Relaxed structures from a DFT study of these cases:
- a 2-atom Al cluster on θ-TaN(0001), with a full layer of NH in the places of the next N
- a single Al adatom on θ-TaN(0001), with a full layer of NH in the places of the next N
- a 3-atom Al cluster on θ-TaN(0001), with a full layer of NH in the places of the next N
- a 4-atom Al cluster on θ-TaN(0001), with a full layer of NH in the places of the next N
- a 5-atom Al cluster on θ-TaN(0001), with a full layer of NH in the places of the next N
- a 6-atom Al cluster on θ-TaN(0001), with a full layer of NH in the places of the next N

They can include metastable forms and reference structures, such as a clean host or a free molecule. Learned potentials proposed many of the starting structures, and made any amorphous part.

A slab (Al3H12N48Ta48), relaxed in PBEsol with the first 36 atoms held:
111
Lattice="10.1499 0 0 -5.0749 8.79 0 0 0 29.4" pbc="T T F"
Ta 0 0 2
Ta 5.075 0 2
Ta 2.537 1.465 2
Ta 7.612 1.465 2
Ta 0 2.93 2
Ta 5.075 2.93 2
Ta -2.538 4.395 2
Ta 2.537 4.395 2
Ta 0 5.86 2
Ta 5.075 5.86 2
Ta -2.538 7.325 2
Ta 2.537 7.325 2
N 3.383 0 3.44
N 8.458 0 3.44
N 0.846 1.465 3.44
N 5.921 1.465 3.44
N -1.692 2.93 3.44
N 3.383 2.93 3.44
N 0.846 4.395 3.44
N 5.921 4.395 3.44
N -1.692 5.86 3.44
N 3.383 5.86 3.44
N -4.229 7.325 3.44
N 0.846 7.325 3.44
Ta 0 0 4.88
Ta 5.075 0 4.88
Ta 2.537 1.465 4.88
Ta 7.612 1.465 4.88
Ta 0 2.93 4.88
Ta 5.075 2.93 4.88
Ta -2.538 4.395 4.88
Ta 2.537 4.395 4.88
Ta 0 5.86 4.88
Ta 5.075 5.86 4.88
Ta -2.538 7.325 4.88
Ta 2.537 7.325 4.88
N 8.457 0 6.314
N 0.845 1.465 6.312
N 5.921 1.463 6.31
N 3.381 2.93 6.31
N 8.457 2.93 6.314
N 0.845 4.395 6.312
N 5.921 4.397 6.31
N -1.693 5.86 6.314
N 3.383 5.862 6.315
N -4.228 7.325 6.313
N 0.847 7.325 6.313
N -1.692 8.788 6.315
Ta 5.073 2.93 7.747
Ta 0 0.001 7.757
Ta 2.537 1.464 7.758
Ta 7.608 1.465 7.752
Ta -0.001 2.93 7.755
Ta 2.537 4.396 7.758
Ta 7.608 4.395 7.752
Ta 0 5.859 7.757
Ta 5.076 5.864 7.756
Ta -2.538 7.323 7.761
Ta 2.537 7.327 7.761
Ta 0.001 8.786 7.756
N 8.461 0.015 9.18
N 0.838 1.464 9.177
N 5.913 1.46 9.165
N 3.389 2.93 9.165
N 8.45 2.93 9.174
N 0.838 4.396 9.177
N 5.913 4.4 9.165
N -1.689 5.844 9.179
N 3.389 5.873 9.182
N -4.226 7.336 9.179
N 0.849 7.314 9.179
N -1.686 8.776 9.182
Ta 0.003 -0.001 10.607
Ta 2.535 1.463 10.623
Ta 7.622 1.47 10.614
Ta 0.003 2.93 10.614
Ta 5.059 2.93 10.575
Ta -2.528 4.39 10.614
Ta 2.535 4.396 10.623
Ta 0.003 5.86 10.607
Ta 5.059 5.873 10.618
Ta -2.519 7.342 10.642
Ta 2.556 7.308 10.642
Ta -0.016 8.777 10.618
N 3.392 0.02 11.883
N 0.832 1.46 11.876
N 3.395 2.93 11.866
N 0.832 4.4 11.876
N 3.392 5.84 11.883
N 8.401 0.025 11.989
N 8.362 2.93 11.998
N -1.749 5.835 11.989
N -4.179 7.254 12.022
N 0.896 7.396 12.022
N 5.89 1.508 12.055
N 5.89 4.353 12.055
H 5.003 1.477 12.591
H -0.97 2.931 12.642
H 5.003 4.381 12.591
H 9.096 0.191 12.735
H -1.054 5.669 12.735
H 0.615 6.777 12.795
H -4.459 7.874 12.795
H 0.944 1.503 12.891
H 3.324 2.931 12.887
H 0.946 4.357 12.891
H 3.362 5.925 12.902
H -1.714 8.725 12.902
Al 6.809 0.052 13.08
Al -3.342 5.808 13.08
Al 6.868 2.93 13.197

A slab (Al3H12N48Ta48), relaxed in PBEsol with the first 36 atoms held:
111
Lattice="10.1499 0 0 -5.0749 8.79 0 0 0 29.4" pbc="T T F"
Ta 0 0 2
Ta 5.075 0 2
Ta 2.537 1.465 2
Ta 7.612 1.465 2
Ta 0 2.93 2
Ta 5.075 2.93 2
Ta -2.538 4.395 2
Ta 2.537 4.395 2
Ta 0 5.86 2
Ta 5.075 5.86 2
Ta -2.538 7.325 2
Ta 2.537 7.325 2
N 3.383 0 3.44
N 8.458 0 3.44
N 0.846 1.465 3.44
N 5.921 1.465 3.44
N -1.692 2.93 3.44
N 3.383 2.93 3.44
N 0.846 4.395 3.44
N 5.921 4.395 3.44
N -1.692 5.86 3.44
N 3.383 5.86 3.44
N -4.229 7.325 3.44
N 0.846 7.325 3.44
Ta 0 0 4.88
Ta 5.075 0 4.88
Ta 2.537 1.465 4.88
Ta 7.612 1.465 4.88
Ta 0 2.93 4.88
Ta 5.075 2.93 4.88
Ta -2.538 4.395 4.88
Ta 2.537 4.395 4.88
Ta 0 5.86 4.88
Ta 5.075 5.86 4.88
Ta -2.538 7.325 4.88
Ta 2.537 7.325 4.88
N 3.383 0 6.311
N 8.458 0 6.31
N 0.846 1.466 6.31
N 5.92 1.464 6.31
N -1.692 2.931 6.31
N 3.383 2.929 6.31
N 0.845 4.394 6.308
N 5.921 4.396 6.311
N -1.693 5.86 6.31
N 3.384 5.86 6.31
N -4.23 7.324 6.31
N 0.846 7.326 6.31
Ta -0.001 0.002 7.757
Ta 5.074 -0.001 7.758
Ta 2.537 1.467 7.759
Ta 7.615 1.465 7.757
Ta 0.001 2.932 7.754
Ta 5.077 2.928 7.758
Ta -2.536 4.396 7.759
Ta 2.538 4.393 7.755
Ta -0.003 5.859 7.755
Ta 5.075 5.859 7.758
Ta -2.541 7.326 7.758
Ta 2.536 7.323 7.759
N 3.372 0.005 9.172
N 8.458 0.001 9.169
N 0.841 1.475 9.168
N 5.929 1.465 9.169
N -1.681 2.931 9.168
N 3.387 2.924 9.166
N 0.846 4.396 9.163
N 5.93 4.388 9.172
N 3.381 5.849 9.164
N -1.699 5.861 9.166
N -4.234 7.333 9.169
N 0.837 7.318 9.164
Ta 0.004 0.002 10.611
Ta 2.547 1.441 10.63
Ta 7.612 1.469 10.612
Ta -0.004 2.923 10.612
Ta 5.077 2.926 10.616
Ta 2.556 4.396 10.602
Ta 7.586 4.392 10.63
Ta -0.009 5.877 10.602
Ta 5.072 5.857 10.622
Ta -2.542 7.325 10.616
Ta 2.537 7.325 10.621
Ta -0.001 8.786 10.622
N 8.466 0.014 11.86
N 5.921 1.465 11.861
N 5.898 4.393 11.869
N 3.374 5.864 11.859
N -4.229 7.325 11.861
N 0.854 7.319 11.859
N -1.683 8.769 11.869
N 0.872 1.536 11.991
N 3.304 2.94 11.999
N -1.643 2.989 11.991
N 0.872 4.441 12.05
N -1.644 5.796 11.999
H 1.328 5.226 12.581
H 0.426 0.918 12.693
H 8.194 2.293 12.693
H 4.065 2.999 12.699
H -1.974 6.485 12.699
H 3.393 0.038 12.889
H 5.922 1.412 12.881
H 5.948 4.423 12.889
H 3.416 5.84 12.883
H 0.812 7.343 12.883
H 5.874 7.299 12.881
H 3.332 8.701 12.875
Al 1.705 2.881 13.086
Al -0.894 4.383 13.086
Al 0.962 4.597 14.959

A slab (Al3H12N48Ta48, net moment 3.9 μB), relaxed in r2SCAN+rVV10 with the first 36 atoms held:
111
Lattice="10.1499 0 0 -5.0749 8.79 0 0 0 29.4" pbc="T T F"
Ta 0 0 2
Ta 5.075 0 2
Ta 2.537 1.465 2
Ta 7.612 1.465 2
Ta 0 2.93 2
Ta 5.075 2.93 2
Ta -2.538 4.395 2
Ta 2.537 4.395 2
Ta 0 5.86 2
Ta 5.075 5.86 2
Ta -2.538 7.325 2
Ta 2.537 7.325 2
N 3.383 0 3.44
N 8.458 0 3.44
N 0.846 1.465 3.44
N 5.921 1.465 3.44
N -1.692 2.93 3.44
N 3.383 2.93 3.44
N 0.846 4.395 3.44
N 5.921 4.395 3.44
N -1.692 5.86 3.44
N 3.383 5.86 3.44
N -4.229 7.325 3.44
N 0.846 7.325 3.44
Ta 0 0 4.88
Ta 5.075 0 4.88
Ta 2.537 1.465 4.88
Ta 7.612 1.465 4.88
Ta 0 2.93 4.88
Ta 5.075 2.93 4.88
Ta -2.538 4.395 4.88
Ta 2.537 4.395 4.88
Ta 0 5.86 4.88
Ta 5.075 5.86 4.88
Ta -2.538 7.325 4.88
Ta 2.537 7.325 4.88
N 8.458 0.001 6.319
N 0.845 1.464 6.318
N 5.921 1.465 6.318
N 3.383 2.93 6.318
N 8.457 2.93 6.319
N 0.845 4.396 6.319
N 5.921 4.396 6.319
N -1.693 5.86 6.32
N 3.383 5.86 6.319
N -4.229 7.325 6.321
N 0.846 7.324 6.317
N -1.692 8.789 6.318
Ta 0 0.002 7.769
Ta 2.539 1.464 7.767
Ta 7.61 1.465 7.764
Ta -0.002 2.93 7.766
Ta 5.075 2.931 7.765
Ta 2.538 4.397 7.77
Ta 7.61 4.395 7.77
Ta -0.001 5.859 7.768
Ta 5.076 5.861 7.77
Ta -2.537 7.324 7.771
Ta 2.537 7.327 7.768
Ta 0 8.786 7.761
N 8.455 0.009 9.193
N 0.85 1.467 9.191
N 5.914 1.459 9.19
N 3.388 2.929 9.189
N 8.448 2.925 9.194
N 0.838 4.395 9.192
N 5.925 4.392 9.194
N -1.697 5.853 9.198
N 3.386 5.874 9.194
N -4.228 7.329 9.202
N 0.846 7.321 9.189
N -1.682 8.786 9.19
Ta 5.076 0.007 10.615
Ta 10.148 0 10.647
Ta 2.533 1.466 10.632
Ta 7.631 1.47 10.642
Ta 0.005 2.929 10.631
Ta 5.06 2.942 10.631
Ta -2.522 4.422 10.649
Ta 2.538 4.391 10.65
Ta 0.002 5.837 10.641
Ta 5.071 5.861 10.645
Ta 2.556 7.319 10.638
Ta -2.567 7.327 10.663
N 0.84 1.463 11.898
N 3.385 2.908 11.9
N 0.846 4.388 11.899
N 3.382 5.852 11.903
N 5.897 7.323 11.909
N 8.389 2.932 12.027
N -1.634 8.73 12.038
N 8.33 0.006 12.071
N 5.881 1.435 12.105
N 5.972 4.293 12.066
N -1.643 5.931 12.06
N 0.864 7.328 12.142
H 5.021 1.592 12.638
H 1.335 6.565 12.637
H 9.122 0.029 12.721
H 3.037 0.602 12.71
H -0.995 2.864 12.703
H 5.549 4.937 12.738
H -1.978 5.326 12.813
H 0.892 1.496 12.91
H 3.334 3.037 12.904
H 0.846 4.346 12.912
H 3.422 5.889 12.916
H -4.201 7.346 12.921
Al 6.837 2.919 13.134
Al -0.851 7.358 13.094
Al 6.764 0.076 13.216

A slab (Al3H12N48Ta48), relaxed in RPBE with the first 36 atoms held:
111
Lattice="10.1499 0 0 -5.0749 8.79 0 0 0 29.4" pbc="T T F"
Ta 0 0 2
Ta 5.075 0 2
Ta 2.537 1.465 2
Ta 7.612 1.465 2
Ta 0 2.93 2
Ta 5.075 2.93 2
Ta -2.538 4.395 2
Ta 2.537 4.395 2
Ta 0 5.86 2
Ta 5.075 5.86 2
Ta -2.538 7.325 2
Ta 2.537 7.325 2
N 3.383 0 3.44
N 8.458 0 3.44
N 0.846 1.465 3.44
N 5.921 1.465 3.44
N -1.692 2.93 3.44
N 3.383 2.93 3.44
N 0.846 4.395 3.44
N 5.921 4.395 3.44
N -1.692 5.86 3.44
N 3.383 5.86 3.44
N -4.229 7.325 3.44
N 0.846 7.325 3.44
Ta 0 0 4.88
Ta 5.075 0 4.88
Ta 2.537 1.465 4.88
Ta 7.612 1.465 4.88
Ta 0 2.93 4.88
Ta 5.075 2.93 4.88
Ta -2.538 4.395 4.88
Ta 2.537 4.395 4.88
Ta 0 5.86 4.88
Ta 5.075 5.86 4.88
Ta -2.538 7.325 4.88
Ta 2.537 7.325 4.88
N 8.458 0.001 6.341
N 0.845 1.464 6.339
N 5.921 1.465 6.34
N 3.384 2.93 6.339
N 8.456 2.93 6.34
N 0.845 4.396 6.34
N 5.921 4.396 6.34
N -1.693 5.86 6.342
N 3.384 5.861 6.34
N -4.229 7.325 6.342
N 0.846 7.324 6.338
N -1.692 8.788 6.339
Ta 0 0.002 7.813
Ta 2.54 1.463 7.809
Ta 7.609 1.465 7.812
Ta -0.003 2.93 7.809
Ta 5.076 2.93 7.81
Ta 2.538 4.398 7.812
Ta 7.609 4.394 7.815
Ta -0.002 5.859 7.812
Ta 5.077 5.861 7.814
Ta -2.537 7.323 7.816
Ta 2.537 7.327 7.812
Ta 0 8.786 7.807
N 8.455 0.012 9.26
N 0.851 1.467 9.252
N 5.914 1.458 9.258
N 3.39 2.93 9.251
N 8.447 2.924 9.261
N 0.838 4.396 9.255
N 5.924 4.392 9.258
N -1.698 5.85 9.265
N 3.387 5.875 9.256
N -4.226 7.33 9.267
N 0.847 7.319 9.254
N -1.682 8.786 9.254
Ta -0.001 0.001 10.734
Ta 5.07 0.001 10.707
Ta 2.536 1.47 10.711
Ta 7.628 1.472 10.743
Ta 0.006 2.928 10.711
Ta 5.063 2.943 10.721
Ta -2.524 4.418 10.743
Ta 2.538 4.393 10.731
Ta -0.001 5.839 10.731
Ta 5.073 5.862 10.73
Ta 2.557 7.321 10.722
Ta -2.561 7.325 10.758
N 0.844 1.463 12.001
N 3.382 2.911 12.004
N 0.848 4.385 12.002
N 3.384 5.851 12.005
N 5.896 7.325 12.017
N 8.401 2.935 12.137
N -1.643 8.733 12.138
N 8.327 0.005 12.199
N 5.866 1.424 12.214
N 5.972 4.291 12.185
N -1.645 5.937 12.177
N 0.88 7.314 12.225
H 9.125 0.027 12.847
H 3.031 0.603 12.818
H 5.016 1.63 12.758
H -0.979 2.868 12.816
H 1.319 6.558 12.764
H 5.54 4.933 12.86
H -1.983 5.341 12.941
H 0.9 1.496 13.018
H 3.326 3.039 13.014
H 0.847 4.343 13.02
H 3.418 5.887 13.024
H -4.202 7.344 13.034
Al 6.864 2.922 13.315
Al -0.836 7.386 13.284
Al 6.734 0.076 13.363

A slab (Al3H12N48Ta48, net moment 3.4 μB), relaxed in r2SCAN+rVV10 with the first 36 atoms held:
111
Lattice="10.1499 0 0 -5.0749 8.79 0 0 0 29.4" pbc="T T F"
Ta 0 0 2
Ta 5.075 0 2
Ta 2.537 1.465 2
Ta 7.612 1.465 2
Ta 0 2.93 2
Ta 5.075 2.93 2
Ta -2.538 4.395 2
Ta 2.537 4.395 2
Ta 0 5.86 2
Ta 5.075 5.86 2
Ta -2.538 7.325 2
Ta 2.537 7.325 2
N 3.383 0 3.44
N 8.458 0 3.44
N 0.846 1.465 3.44
N 5.921 1.465 3.44
N -1.692 2.93 3.44
N 3.383 2.93 3.44
N 0.846 4.395 3.44
N 5.921 4.395 3.44
N -1.692 5.86 3.44
N 3.383 5.86 3.44
N -4.229 7.325 3.44
N 0.846 7.325 3.44
Ta 0 0 4.88
Ta 5.075 0 4.88
Ta 2.537 1.465 4.88
Ta 7.612 1.465 4.88
Ta 0 2.93 4.88
Ta 5.075 2.93 4.88
Ta -2.538 4.395 4.88
Ta 2.537 4.395 4.88
Ta 0 5.86 4.88
Ta 5.075 5.86 4.88
Ta -2.538 7.325 4.88
Ta 2.537 7.325 4.88
N 3.383 0 6.317
N 8.458 0 6.315
N 0.846 1.466 6.316
N 5.92 1.464 6.316
N -1.692 2.931 6.316
N 3.383 2.929 6.315
N 0.845 4.394 6.314
N 5.921 4.395 6.317
N -1.693 5.86 6.315
N 3.383 5.86 6.316
N -4.23 7.325 6.316
N 0.846 7.325 6.316
Ta -0.001 0.002 7.768
Ta 5.074 -0.001 7.769
Ta 2.537 1.467 7.77
Ta 7.614 1.465 7.768
Ta 0.001 2.932 7.765
Ta 5.077 2.928 7.769
Ta -2.536 4.396 7.77
Ta 2.538 4.393 7.767
Ta -0.002 5.859 7.767
Ta 5.075 5.859 7.769
Ta -2.541 7.326 7.769
Ta 2.536 7.323 7.771
N 3.372 0.005 9.188
N 8.459 0.001 9.186
N 0.841 1.475 9.185
N 5.929 1.466 9.185
N -1.681 2.931 9.185
N 3.386 2.925 9.183
N 0.846 4.395 9.18
N 5.93 4.388 9.188
N 3.38 5.849 9.182
N -1.697 5.86 9.183
N -4.233 7.333 9.185
N 0.838 7.317 9.182
Ta 0.004 0.001 10.636
Ta 7.611 1.47 10.636
Ta -0.006 2.921 10.631
Ta 5.078 2.926 10.639
Ta 2.557 4.396 10.629
Ta -0.01 5.877 10.629
Ta 5.072 5.857 10.645
Ta -2.543 7.326 10.639
Ta 2.537 7.325 10.646
Ta -0.001 8.786 10.645
Ta 2.55 1.438 10.652
Ta 7.583 4.392 10.652
N 8.466 0.015 11.888
N 5.921 1.465 11.888
N 5.897 4.394 11.894
N 3.377 5.866 11.887
N -4.229 7.325 11.888
N 0.854 7.322 11.887
N -1.681 8.769 11.894
N 0.876 1.545 12.033
N 3.297 2.939 12.046
N -1.637 2.997 12.033
N -1.641 5.79 12.046
N 0.864 4.427 12.125
H 1.327 5.229 12.578
H 0.43 0.929 12.72
H 8.202 2.302 12.72
H 4.063 2.994 12.725
H -1.976 6.481 12.725
H 3.396 0.032 12.906
H 5.921 1.415 12.899
H 5.941 4.423 12.906
H 3.446 5.851 12.9
H 5.877 7.3 12.899
H 0.806 7.375 12.9
H 3.337 8.71 12.895
Al 1.713 2.882 13.104
Al -0.899 4.389 13.104
Al 0.843 4.392 15.088

A slab (Al3H12N48Ta48), relaxed in RPBE with the first 36 atoms held:
111
Lattice="10.1499 0 0 -5.0749 8.79 0 0 0 29.4" pbc="T T F"
Ta 0 0 2
Ta 5.075 0 2
Ta 2.537 1.465 2
Ta 7.612 1.465 2
Ta 0 2.93 2
Ta 5.075 2.93 2
Ta -2.538 4.395 2
Ta 2.537 4.395 2
Ta 0 5.86 2
Ta 5.075 5.86 2
Ta -2.538 7.325 2
Ta 2.537 7.325 2
N 3.383 0 3.44
N 8.458 0 3.44
N 0.846 1.465 3.44
N 5.921 1.465 3.44
N -1.692 2.93 3.44
N 3.383 2.93 3.44
N 0.846 4.395 3.44
N 5.921 4.395 3.44
N -1.692 5.86 3.44
N 3.383 5.86 3.44
N -4.229 7.325 3.44
N 0.846 7.325 3.44
Ta 0 0 4.88
Ta 5.075 0 4.88
Ta 2.537 1.465 4.88
Ta 7.612 1.465 4.88
Ta 0 2.93 4.88
Ta 5.075 2.93 4.88
Ta -2.538 4.395 4.88
Ta 2.537 4.395 4.88
Ta 0 5.86 4.88
Ta 5.075 5.86 4.88
Ta -2.538 7.325 4.88
Ta 2.537 7.325 4.88
N 3.383 0.001 6.338
N 8.458 0 6.336
N 0.846 1.466 6.338
N 5.92 1.465 6.337
N -1.691 2.931 6.338
N 3.383 2.929 6.337
N 0.845 4.395 6.336
N 5.921 4.395 6.338
N -1.693 5.86 6.337
N 3.383 5.86 6.337
N -4.229 7.325 6.337
N 0.846 7.325 6.337
Ta -0.001 0.002 7.811
Ta 5.074 0 7.812
Ta 2.537 1.467 7.814
Ta 7.615 1.465 7.811
Ta 0.001 2.933 7.81
Ta 5.077 2.928 7.813
Ta -2.535 4.396 7.814
Ta 2.538 4.393 7.811
Ta -0.002 5.859 7.811
Ta 5.075 5.859 7.813
Ta -2.54 7.326 7.813
Ta 2.536 7.323 7.814
N 8.458 0.001 9.248
N 5.929 1.466 9.248
N 3.386 2.925 9.248
N 0.846 4.396 9.246
N 3.38 5.848 9.246
N -1.697 5.86 9.248
N -4.233 7.333 9.248
N 0.837 7.316 9.246
N 3.371 0.007 9.254
N 0.84 1.476 9.25
N -1.68 2.931 9.25
N 5.932 4.388 9.254
Ta 0.003 0.001 10.718
Ta 2.547 1.443 10.746
Ta 7.612 1.469 10.718
Ta -0.005 2.922 10.729
Ta 5.078 2.927 10.724
Ta 2.556 4.394 10.719
Ta 7.588 4.392 10.746
Ta -0.011 5.875 10.719
Ta 5.073 5.857 10.728
Ta -2.542 7.326 10.724
Ta 2.537 7.325 10.729
Ta -0.001 8.787 10.728
N 8.465 0.012 11.993
N 5.921 1.465 11.994
N 5.896 4.393 12.002
N 3.379 5.868 11.993
N -4.229 7.326 11.994
N 0.855 7.326 11.993
N -1.681 8.768 12.002
N 0.872 1.536 12.144
N -1.643 2.988 12.143
N 3.298 2.939 12.161
N 0.872 4.44 12.227
N -1.641 5.791 12.161
H 1.328 5.229 12.714
H 0.43 0.917 12.836
H 8.191 2.296 12.836
H 4.065 2.986 12.844
H -1.985 6.479 12.844
H 3.395 0.031 13.02
H 5.923 1.416 13.011
H 5.942 4.421 13.02
H 3.456 5.856 13.01
H 5.877 7.303 13.011
H 0.805 7.385 13.01
H 3.337 8.71 13.006
Al 1.697 2.878 13.276
Al -0.893 4.374 13.276
Al 0.829 4.365 15.392

A slab (Al4H12N48Ta48, net moment 0.5 μB), relaxed in PBEsol with the first 36 atoms held:
112
Lattice="10.1499 0 0 -5.0749 8.79 0 0 0 29.4" pbc="T T F"
Ta 0 0 2
Ta 5.075 0 2
Ta 2.537 1.465 2
Ta 7.612 1.465 2
Ta 0 2.93 2
Ta 5.075 2.93 2
Ta -2.538 4.395 2
Ta 2.537 4.395 2
Ta 0 5.86 2
Ta 5.075 5.86 2
Ta -2.538 7.325 2
Ta 2.537 7.325 2
N 3.383 0 3.44
N 8.458 0 3.44
N 0.846 1.465 3.44
N 5.921 1.465 3.44
N -1.692 2.93 3.44
N 3.383 2.93 3.44
N 0.846 4.395 3.44
N 5.921 4.395 3.44
N -1.692 5.86 3.44
N 3.383 5.86 3.44
N -4.229 7.325 3.44
N 0.846 7.325 3.44
Ta 0 0 4.88
Ta 5.075 0 4.88
Ta 2.537 1.465 4.88
Ta 7.612 1.465 4.88
Ta 0 2.93 4.88
Ta 5.075 2.93 4.88
Ta -2.538 4.395 4.88
Ta 2.537 4.395 4.88
Ta 0 5.86 4.88
Ta 5.075 5.86 4.88
Ta -2.538 7.325 4.88
Ta 2.537 7.325 4.88
N 3.384 0.002 6.314
N 0.846 1.464 6.316
N 5.921 1.465 6.315
N -1.692 2.93 6.313
N 3.382 2.928 6.316
N 0.844 4.396 6.313
N 5.92 4.393 6.314
N -1.69 5.86 6.315
N 3.381 5.861 6.313
N -4.23 7.326 6.312
N 0.847 7.326 6.317
N 3.383 8.789 6.317
Ta 5.072 5.858 7.749
Ta 5.078 0.002 7.758
Ta 2.537 1.463 7.757
Ta 7.613 1.463 7.756
Ta -0.001 2.93 7.753
Ta 5.073 2.928 7.758
Ta -2.538 4.394 7.756
Ta 2.533 4.394 7.752
Ta 0 5.863 7.76
Ta -2.537 7.327 7.751
Ta 2.539 7.324 7.759
Ta -5.074 8.787 7.756
N 3.391 0.003 9.181
N 8.466 0 9.186
N 0.843 1.461 9.185
N 5.926 1.467 9.181
N 3.369 2.922 9.18
N 8.461 2.921 9.177
N 0.837 4.398 9.174
N 5.914 4.391 9.171
N -1.688 5.87 9.177
N 3.373 5.853 9.171
N -4.226 7.32 9.168
N 0.855 7.337 9.187
Ta 0.011 0.014 10.635
Ta 2.508 1.47 10.637
Ta 7.614 1.471 10.607
Ta 5.084 2.947 10.632
Ta -0.003 2.951 10.598
Ta -2.539 4.398 10.621
Ta 2.536 4.366 10.6
Ta 5.074 5.842 10.587
Ta -0.022 5.87 10.642
Ta -2.545 7.323 10.587
Ta 2.552 7.341 10.641
Ta 0.024 8.776 10.614
N -1.686 2.923 11.886
N 5.918 4.407 11.865
N -1.717 5.876 11.881
N 0.846 1.432 12.018
N 5.853 1.473 12.015
N 3.395 2.891 11.98
N 0.872 4.45 11.98
N 3.37 5.798 11.956
N 0.883 7.295 11.988
N 5.854 7.273 11.989
N 3.436 8.744 12.001
N -1.667 8.774 11.997
H 0.153 2.037 12.53
H 8.127 0.625 12.692
H 3.978 5.473 12.726
H -3.596 6.911 12.66
H -1.66 8.026 12.712
H 6.491 1.613 12.811
H 2.996 3.415 12.781
H 0.531 3.982 12.83
H 0.649 7.884 12.805
H -1.756 3.046 12.9
H 5.943 4.388 12.887
H -1.64 5.793 12.899
Al 4.168 1.475 13.047
Al 1.763 5.923 13.094
Al 4.438 7.719 13.313
Al 1.601 0.638 13.61

A slab (Al4H12N48Ta48, net moment 0.5 μB), relaxed in PBEsol with the first 36 atoms held:
112
Lattice="10.1499 0 0 -5.0749 8.79 0 0 0 29.4" pbc="T T F"
Ta 0 0 2
Ta 5.075 0 2
Ta 2.537 1.465 2
Ta 7.612 1.465 2
Ta 0 2.93 2
Ta 5.075 2.93 2
Ta -2.538 4.395 2
Ta 2.537 4.395 2
Ta 0 5.86 2
Ta 5.075 5.86 2
Ta -2.538 7.325 2
Ta 2.537 7.325 2
N 3.383 0 3.44
N 8.458 0 3.44
N 0.846 1.465 3.44
N 5.921 1.465 3.44
N -1.692 2.93 3.44
N 3.383 2.93 3.44
N 0.846 4.395 3.44
N 5.921 4.395 3.44
N -1.692 5.86 3.44
N 3.383 5.86 3.44
N -4.229 7.325 3.44
N 0.846 7.325 3.44
Ta 0 0 4.88
Ta 5.075 0 4.88
Ta 2.537 1.465 4.88
Ta 7.612 1.465 4.88
Ta 0 2.93 4.88
Ta 5.075 2.93 4.88
Ta -2.538 4.395 4.88
Ta 2.537 4.395 4.88
Ta 0 5.86 4.88
Ta 5.075 5.86 4.88
Ta -2.538 7.325 4.88
Ta 2.537 7.325 4.88
N 3.385 0 6.314
N 8.459 0.002 6.314
N 0.845 1.464 6.316
N 5.921 1.467 6.318
N -1.692 2.931 6.315
N 3.385 2.929 6.313
N 0.844 4.394 6.314
N 5.92 4.395 6.317
N -1.692 5.86 6.313
N 3.385 5.861 6.312
N -4.23 7.325 6.317
N 0.845 7.327 6.315
Ta 2.537 4.392 7.749
Ta 5.077 0.002 7.76
Ta 10.148 -0.001 7.757
Ta 2.538 1.461 7.753
Ta 7.612 1.469 7.758
Ta -0.002 2.928 7.758
Ta 5.073 2.931 7.759
Ta 7.611 4.395 7.756
Ta -0.001 5.86 7.756
Ta 5.072 5.86 7.756
Ta -2.537 7.324 7.753
Ta 2.538 7.327 7.751
N 8.456 0.008 9.181
N 0.847 1.449 9.18
N 5.926 1.479 9.188
N -1.693 2.936 9.181
N 3.382 2.918 9.171
N 0.845 4.387 9.172
N 5.917 4.403 9.187
N -1.701 5.859 9.178
N 3.377 5.861 9.168
N 0.852 7.333 9.177
N 5.918 7.322 9.185
N -1.685 8.784 9.175
Ta 2.513 1.45 10.602
Ta 7.588 1.479 10.614
Ta 0.01 2.946 10.633
Ta 5.082 2.951 10.642
Ta -2.533 4.4 10.608
Ta 2.521 4.386 10.587
Ta 0.003 5.86 10.622
Ta 5.082 5.878 10.635
Ta -2.518 7.333 10.599
Ta 2.538 7.317 10.587
Ta -5.057 8.768 10.637
Ta 0.019 8.776 10.643
N 0.859 4.399 11.866
N -1.701 5.862 11.887
N 0.872 7.312 11.882
N 3.417 0.049 11.979
N 8.431 0.014 12
N 0.806 1.456 11.983
N 5.875 1.482 11.99
N -1.651 2.876 12.017
N 3.336 2.891 11.961
N 5.856 4.419 12.001
N 3.37 5.779 11.988
N 5.89 7.311 12.018
H -3.389 7.029 12.536
H 2.741 3.242 12.729
H 6.619 4.421 12.702
H 2.708 6.199 12.663
H 2.695 8.44 12.707
H 1.46 1.369 12.781
H 6.505 1.567 12.805
H -1.848 3.505 12.808
H -1.883 8.32 12.837
H 0.828 4.412 12.889
H -1.562 5.864 12.901
H 0.762 7.337 12.9
Al -0.807 1.42 13.051
Al 4.251 1.562 13.101
Al 4.455 4.761 13.303
Al 4.809 7.563 13.599
